Relaxed point defects in In4Sn3O12 (P-1)

Each is one defect in a periodic cell, named by the atoms that it adds and removes. Nearby atoms may have rearranged, and its site needn't be the most stable one. Unless it was free, the lattice is the bulk crystal's, which may come from another functional.

One interstitial I atom (IIn24O72Sn18, charge +4, atomic moments summing to 0.8 μB), loosely relaxed in r2SCAN:
115
Lattice="-7.188 6.1931 -0.0089 2.095 2.4184 -12.0969 -11.3366 -6.1998 -0.0057" pbc="T T T"
In -10.86 5.392 -12.094
O -10.915 3.266 -11.998
O -9.921 -2.79 -11.732
O -4.918 3.371 -11.563
O -2.651 4.783 -11.627
In -6.799 4.343 -11.484
O -8.839 5.197 -11.478
O -7.691 -1.245 -11.439
I -13.363 3.789 -11.38
In -0.562 4.173 -11.438
Sn -10.848 1.285 -11.125
O -6.938 1.547 -10.953
Sn -5.696 7.554 -10.98
O -12.952 1.565 -10.931
O -0.559 1.81 -10.886
Sn -4.889 1.5 -10.691
O -10.655 -0.508 -10.185
O -5.472 5.703 -10.171
O -4.325 -0.404 -10.124
In -8.963 -1.77 -9.812
O -9.618 2.221 -9.795
O -15.658 2.281 -9.784
In -3.627 4.458 -9.815
In -9.534 4.395 -9.649
O -3.396 2.294 -9.54
O -7.423 3.815 -9.431
O -1.268 3.914 -9.381
O -6.341 -2.395 -9.341
Sn -7.734 1.775 -9.061
Sn -1.44 1.909 -8.977
Sn -13.855 1.77 -8.941
O -14.25 -0.162 -8.559
O -8.045 -0.196 -8.601
O -5.751 1.375 -8.648
O 0.49 1.413 -8.554
O -11.963 1.349 -8.461
O -8.933 6.101 -8.519
In -5.447 -0.78 -8.254
In -6.52 5.447 -8.253
In -11.702 -0.769 -8.218
O -10.787 4.197 -7.958
O -9.87 -1.993 -7.916
O -4.702 4.209 -7.944
O -8.485 2.061 -7.169
In -4.41 2.274 -7.196
In -9.647 -3.927 -7.084
O -14.678 2.126 -7.132
O -2.236 2.101 -7.085
In -10.659 2.253 -7.099
Sn -14.902 -0.749 -6.658
Sn -8.69 -0.681 -6.661
Sn -9.679 5.504 -6.658
O -6.664 -1.347 -6.597
O -4.324 0.185 -6.592
O -7.689 4.799 -6.578
O -12.868 -1.358 -6.535
O -10.514 0.17 -6.467
O -5.374 6.358 -6.497
O -5.995 2.186 -5.647
O -11.139 -4.042 -5.501
O -8.817 -2.44 -5.511
O -12.186 2.17 -5.501
Sn -7.818 3.032 -5.465
O -9.845 3.702 -5.526
O -3.651 3.701 -5.498
Sn -6.825 -3.146 -5.447
Sn -1.632 3.048 -5.4
In -5.864 0.117 -5.011
O -14.287 0.317 -5.042
O -8.033 0.305 -4.963
O -1.89 0.272 -4.982
In -12.102 0.058 -4.926
In -6.914 6.246 -4.938
O -5.707 -1.831 -4.17
O -11.808 -1.882 -4.131
O -6.671 4.31 -4.149
In -9.965 -3.057 -3.831
In -4.834 3.131 -3.841
In -11.032 3.178 -3.833
O -7.569 -3.71 -3.552
O -4.597 0.999 -3.599
O -10.755 0.971 -3.481
O -8.502 2.538 -3.531
O -2.29 2.476 -3.489
O -17 0.91 -3.44
Sn -15.022 0.473 -3.15
Sn -2.717 0.498 -3.118
Sn -8.765 0.591 -3.058
O -9.071 -1.418 -2.7
O -10.172 4.694 -2.677
O -15.292 -1.485 -2.647
O -13.103 0.014 -2.641
In -6.9 -1.973 -2.453
O -0.836 0.035 -2.47
In -12.858 -2.163 -2.27
O -6.892 0.174 -2.342
In -7.67 4.068 -2.267
O -10.933 -3.329 -1.873
O -12.174 2.763 -1.946
O -5.86 2.837 -1.902
Sn -11.618 0.813 -1.526
Sn -10.788 -5.254 -1.369
O -3.47 0.748 -1.167
O -15.85 1.005 -1.211
O -9.603 0.909 -1.143
Sn -5.569 1.017 -1.032
In -15.905 -2.008 -0.651
In -9.65 -1.862 -0.645
In -3.37 -1.496 -0.578
O -11.566 -1.079 -0.637
O -13.815 -2.507 -0.455
O -7.595 -2.381 -0.534
O -6.362 5.257 -0.515
O -8.607 3.828 -0.432
O -5.4 -0.981 -0.232

One interstitial I atom (IIn24O72Sn18, charge +6, atomic moments summing to 0.9 μB), loosely relaxed in r2SCAN:
115
Lattice="-7.188 6.1931 -0.0089 2.095 2.4184 -12.0969 -11.3366 -6.1998 -0.0057" pbc="T T T"
O -11.086 3.28 -11.737
O -8.835 4.723 -11.684
O -2.687 4.87 -11.736
O -7.772 -1.318 -11.6
O -9.987 -2.84 -11.456
In -0.529 4.356 -11.471
In -12.912 4.24 -11.428
In -6.814 4.082 -11.299
Sn -4.722 1.309 -11.162
O -0.599 1.372 -11.09
Sn -10.923 1.303 -11.001
O -6.784 1.69 -10.939
O -12.988 1.459 -10.726
Sn -5.756 7.551 -10.75
O -5.493 5.587 -10.256
O -4.458 -0.501 -10.227
O -10.673 -0.522 -10.119
O -3.467 2.29 -9.921
In -9.856 4.403 -9.898
In -3.577 4.48 -9.879
In -8.817 -1.785 -9.848
O -9.645 2.205 -9.679
O -15.727 2.21 -9.487
O -1.303 3.796 -9.519
O -6.344 -2.392 -9.362
Sn -1.568 1.775 -9.251
O -7.519 3.83 -9.331
Sn -7.685 1.831 -9.075
Sn -13.774 1.842 -8.862
O -7.973 -0.161 -8.79
O 0.407 1.392 -8.724
O -9.037 6.035 -8.688
O -14.175 -0.175 -8.499
O -5.822 1.334 -8.462
In -11.782 -0.917 -8.271
In -5.459 -0.767 -8.285
In -6.526 5.389 -8.306
O -11.955 1.189 -8.146
O -10.822 4.232 -7.982
O -4.654 4.158 -8.018
O -9.805 -1.862 -7.858
In -9.614 -3.924 -7.323
O -2.295 2.083 -7.342
In -4.498 2.234 -7.169
O -8.513 1.887 -7.121
In -10.639 2.34 -7.103
O -14.7 2.24 -6.979
Sn -8.516 -0.487 -6.889
Sn -2.481 -0.637 -6.738
Sn -3.575 5.36 -6.672
O -5.363 6.361 -6.682
O -6.641 -1.273 -6.566
O -7.698 4.825 -6.608
O -4.291 0.188 -6.47
O -12.778 -1.43 -6.421
O -10.285 0.116 -5.914
O -11.008 -3.915 -5.617
Sn -1.647 2.829 -5.599
O -3.65 3.57 -5.559
O -9.809 3.772 -5.584
O -12.161 2.212 -5.486
O -6.012 2.216 -5.522
Sn -6.751 -2.995 -5.372
Sn -7.842 3.036 -5.44
O -8.818 -1.972 -5.22
O -1.791 0.531 -5.08
In -6.819 6.286 -5.084
O -14.418 0.12 -4.965
O -7.935 0.444 -5.045
In -12.355 0.174 -4.892
In -5.746 0.179 -4.805
O -6.754 4.404 -4.158
O -5.58 -1.799 -4.124
I -9.541 -0.399 -4.111
O -11.137 -1.485 -3.986
In -9.857 -3.35 -3.778
In -10.854 3.236 -3.83
In -4.912 3.254 -3.841
O -16.892 0.804 -3.59
O -14.672 2.456 -3.558
O -8.621 2.599 -3.56
O -1.882 2.707 -3.585
O -10.796 0.996 -3.519
O -4.372 1.196 -3.509
Sn -2.472 0.725 -3.071
Sn -15.022 0.416 -3.005
O -8.87 -1.6 -2.677
O -9.957 4.89 -2.704
O -15.325 -1.576 -2.567
O -6.659 0.152 -2.593
O -13.042 0.083 -2.541
In -6.578 -2.068 -2.257
O -0.634 0.345 -2.323
In -12.703 -2.047 -2.169
In -7.695 4.444 -2.243
Sn -8.005 1.525 -1.974
O -6.171 2.709 -2.04
O -11.939 2.852 -1.997
O -10.874 -3.281 -1.88
O -9.608 0.586 -1.179
Sn -5.232 1.04 -1.194
O -3.211 0.992 -1.175
O -15.814 0.691 -1.086
Sn -11.687 1.018 -1.14
Sn -10.676 -5.092 -0.943
O -8.672 3.179 -0.849
In -10.64 4.182 -0.715
In -9.661 -1.79 -0.6
O -5.288 -0.969 -0.57
O -7.606 -2.456 -0.498
In -15.894 -1.734 -0.487
O -11.582 -0.975 -0.485
O -13.797 -2.377 -0.432
O -6.568 5.183 -0.358
O -7.071 0.864 -0.026
